Relaxed point defects in In4GeS3 (I4/mmm)

Each is one defect in a periodic cell, named by the atoms that it adds and removes. Nearby atoms may have rearranged, and its site needn't be the most stable one. Unless it was free, the lattice is the bulk crystal's, which may come from another functional.

One S vacancy (Ge6In24S17), relaxed in r2SCAN:
47
Lattice="2.8122 -8.4365 -5.6005 2.8122 8.4365 -5.6005 8.4365 -2.8122 5.6005" pbc="T T T"
S 5.642 -2.734 -8.402
In 5.567 0.097 -8.417
S 5.686 -5.629 -5.855
Ge 2.849 -2.824 -5.672
In 2.845 -5.625 -5.648
In 8.426 -5.625 -5.574
In 5.639 -2.828 -5.583
Ge 8.464 -2.817 -5.64
In 11.274 -2.808 -5.616
In 2.839 -0.007 -5.575
In 8.466 0.005 -5.615
In 2.823 5.622 -5.59
Ge 2.821 2.808 -5.504
In 5.614 2.805 -5.483
S 5.66 -0.03 -5.417
S 5.66 5.644 -5.423
S 8.512 -5.627 -2.851
In 8.43 -2.853 -2.86
In 8.451 2.806 -2.915
S 5.688 -8.468 -2.812
In 8.374 -8.391 -2.839
In 11.19 -5.635 -2.79
In 2.771 -2.933 -2.825
S 11.171 -2.91 -2.811
S 5.76 -2.789 -2.761
S 2.817 -0.086 -2.796
In 5.668 -0.069 -2.76
S 8.532 -0.008 -2.783
In 11.476 -0.004 -2.798
In 2.816 2.809 -2.819
S 5.709 2.81 -2.786
In 5.608 5.693 -2.777
In 4.573 -5.624 -2.692
S 8.436 -8.441 -0.185
Ge 5.673 -5.638 -0.055
In 8.465 -5.636 -0.047
In 5.629 -2.828 0
S 8.46 -2.822 0.036
In 2.819 0.009 0.014
Ge 5.652 0.009 -0.003
In 8.456 -0.005 -0.039
S 8.48 2.812 0.013
S 8.37 -5.533 2.792
S 5.653 -2.818 2.793
In 8.436 -2.815 2.821
S 8.429 -0.002 2.781
Ge 8.456 -2.801 5.546
